Relaxed surfaces of CuSbI (R-3m)

Miller indices refer to the conventional cell with roughly a = 4.1 Å, c = 36.1 Å. A slab's termination, or an adsorbate's site, needn't be the most stable one. Unless it was free, the lattice is the bulk crystal's, which may come from another functional.

A (0001) slab (2 Cu, 2 I and 2 Sb atoms), relaxed in r2SCAN+rVV10 with the first 2 atoms held:
6
Lattice="4.0952 0 0 -2.0476 3.5466 0 0 0 23.1174" pbc="T T F"
I 0 2.364 12.161
Cu 2.048 1.182 13.399
Sb 0 0 7.168
Sb 2.048 1.182 8.775
Cu 0 2.364 14.733
I 2.048 1.182 15.979

A (0 1 -1 14) slab (12 Cu, 12 I and 12 Sb atoms), relaxed in r2SCAN+rVV10 with the first 14 atoms held:
36
Lattice="4.0952 0 0 0 20.588 0 0 0 28.5977" pbc="T T F"
I 0 7.729 11.359
Sb 0 17.727 12.947
I 0 11.899 13.02
Cu 2.048 7.515 13.057
Cu 0 9.262 13.431
I 2.048 4.878 13.468
Sb 2.048 19.638 13.541
I 2.048 9.048 15.13
Sb 2.048 14.876 15.056
Cu 0 4.664 15.166
Cu 2.048 6.411 15.541
I 0 2.027 15.578
Sb 0 16.787 15.651
I 0 6.197 17.239
I 0 13.752 7.323
Cu 2.048 13.017 8.718
Sb 0 2.967 8.84
I 2.048 10.486 9.268
Sb 2.048 4.761 9.441
Cu 0 13.837 9.92
Sb 2.048 20.524 10.818
Cu 0 10.417 10.946
I 2.048 14.923 11.053
Cu 2.048 12.294 11.181
Sb 0 1.815 11.486
Sb 0 12.111 17.111
Cu 2.048 1.632 17.417
I 2.048 19.591 17.545
Cu 0 3.509 17.652
Sb 2.048 13.99 17.78
Cu 0 0.089 18.677
Sb 2.048 9.165 19.156
I 2.048 3.44 19.33
Sb 0 10.959 19.758
Cu 2.048 0.909 19.879
I 0 0.174 21.275

A (0 1 -1 14) slab (12 Cu, 12 I and 12 Sb atoms), relaxed in r2SCAN+rVV10 with the first 14 atoms held:
36
Lattice="4.0952 0 0 0 20.588 0 0 0 28.5977" pbc="T T F"
I 0 7.729 11.359
Sb 0 17.727 12.947
I 0 11.899 13.02
Cu 2.048 7.515 13.057
Cu 0 9.262 13.431
I 2.048 4.878 13.468
Sb 2.048 19.638 13.541
I 2.048 9.048 15.13
Sb 2.048 14.876 15.056
Cu 0 4.664 15.166
Cu 2.048 6.411 15.541
I 0 2.027 15.578
Sb 0 16.787 15.651
I 0 6.197 17.239
I 0 13.757 7.331
Sb 0 2.574 8.417
Cu 2.048 13.03 8.728
I 2.048 10.5 9.282
Sb 2.048 4.146 9.562
Cu 0 13.855 9.927
Sb 2.048 20.36 10.769
Cu 0 10.394 10.961
I 2.048 14.933 11.057
Sb 0 1.776 11.188
Cu 2.048 12.302 11.199
Cu 2.048 1.624 17.399
Sb 0 12.15 17.41
I 2.048 19.581 17.541
Cu 0 3.532 17.637
Sb 2.048 14.154 17.828
Cu 0 0.071 18.671
Sb 2.048 9.78 19.036
I 2.048 3.426 19.316
Cu 2.048 0.896 19.87
Sb 0 11.352 20.181
I 0 0.169 21.267

A (0 1 -1 11) slab (10 Cu, 10 I and 10 Sb atoms), relaxed in r2SCAN+rVV10 with the first 10 atoms held:
30
Lattice="4.0952 0 0 2.0476 17.8619 0 0 0 27.5939" pbc="T T F"
I 4.095 10.317 12.003
Sb 2.048 2.571 12.399
Sb 4.095 4.538 12.763
I 4.095 14.654 13.16
Cu 2.048 10.305 13.714
Cu 4.095 12.084 13.88
I 2.048 7.735 14.434
Sb 2.048 17.851 14.83
Sb 2.048 1.956 15.195
I 2.048 12.072 15.591
I 4.081 15.816 7.314
Sb 2.095 7.914 7.678
Sb 4.142 9.777 7.933
Cu 2.033 15.222 8.759
I 2.013 12.774 9.607
Cu 4.079 16.146 9.904
Sb 4.107 5.068 9.954
Sb 2.055 7.006 10.419
I 2.027 17.415 10.87
Cu 4.061 12.956 11.266
Cu 2.073 14.814 11.281
Cu 4.103 7.563 16.296
Cu 2.051 9.442 16.32
I 4.082 4.96 16.742
Sb 4.768 15.769 16.827
Cu 2.037 6.202 17.712
Sb 2.748 17.511 17.665
I 4.096 9.588 17.995
Cu 4.086 7.135 18.827
I 2.04 6.565 20.295

A (0 1 -1 11) slab (10 Cu, 10 I and 10 Sb atoms), relaxed in r2SCAN+rVV10 with the first 10 atoms held:
30
Lattice="4.0952 0 0 2.0476 17.8619 0 0 0 27.5939" pbc="T T F"
I 4.095 10.317 12.003
Sb 2.048 2.571 12.399
Sb 4.095 4.538 12.763
I 4.095 14.654 13.16
Cu 2.048 10.305 13.714
Cu 4.095 12.084 13.88
I 2.048 7.735 14.434
Sb 2.048 17.851 14.83
Sb 2.048 1.956 15.195
I 2.048 12.072 15.591
Sb 1.576 7.361 7.294
I 4.082 15.781 7.311
Sb 3.652 9.067 8.231
Cu 2.035 15.187 8.748
I 2.024 12.724 9.567
Sb 4.187 4.914 9.93
Cu 4.084 16.017 9.951
Sb 2.228 6.995 10.097
I 2.035 17.375 10.82
Cu 4.07 13.018 11.207
Cu 2.037 14.771 11.273
Cu 4.063 7.548 16.288
Cu 2.093 9.474 16.297
I 4.126 4.954 16.743
Sb 4.629 15.725 16.837
Sb 2.608 17.464 17.678
Cu 2.08 6.136 17.758
I 4.131 9.565 17.977
Cu 4.126 7.12 18.827
I 2.077 6.576 20.31

A (1 0 -1 10) slab (10 Cu, 10 I and 10 Sb atoms), relaxed in r2SCAN+rVV10:
30
Lattice="4.0952 0 0 0 17.0206 0 0 0 26.4573" pbc="T T F"
I 0 15.113 7.013
Sb 0 5.685 7.431
Cu 2.048 14.12 8.244
I 2.048 11.582 8.811
Sb 2.048 4.605 9.039
Cu 0 13.083 9.294
Cu 0 15.608 9.586
Sb 2.048 7.426 9.715
I 2.048 0.425 9.759
Cu 2.048 15.716 11.648
Sb 0 7.123 11.725
I 0 14.047 11.701
Sb 0 9.923 12.241
Cu 2.048 1.25 12.3
I 0 2.958 12.254
Cu 0 1.213 14.157
Sb 2.048 9.56 14.217
I 2.048 16.526 14.203
Sb 2.048 12.361 14.732
Cu 0 3.768 14.809
I 2.048 5.436 14.757
I 0 2.039 16.698
Sb 0 12.058 16.742
Cu 2.048 3.876 16.872
Cu 2.048 6.401 17.163
Sb 0 14.879 17.418
I 0 7.902 17.646
Cu 0 5.363 18.214
Sb 2.048 13.799 19.027
I 2.048 4.37 19.444

A (1 0 -1 10) slab (10 Cu, 10 I and 10 Sb atoms), relaxed in r2SCAN+rVV10:
30
Lattice="4.0952 0 0 0 17.0206 0 0 0 26.4573" pbc="T T F"
I 0 15.115 6.99
Sb 0 5.838 7.411
Cu 2.048 14.117 8.214
I 2.048 11.584 8.794
Sb 2.048 4.627 8.941
Cu 0 13.081 9.278
Cu 0 15.6 9.563
Sb 2.048 7.407 9.7
I 2.048 0.406 9.761
Sb 0 7.099 11.728
I 0 14.052 11.683
Cu 2.048 15.717 11.675
I 0 2.953 12.239
Sb 0 9.904 12.233
Cu 2.048 1.245 12.302
Cu 0 1.218 14.155
Sb 2.048 9.58 14.224
I 2.048 16.531 14.219
Sb 2.048 12.385 14.73
Cu 0 3.767 14.782
I 2.048 5.432 14.774
I 0 2.057 16.697
Sb 0 12.077 16.757
Cu 2.048 3.883 16.895
Cu 2.048 6.403 17.179
Sb 0 14.857 17.516
I 0 7.9 17.664
Cu 0 5.367 18.243
Sb 2.048 13.646 19.047
I 2.048 4.369 19.467
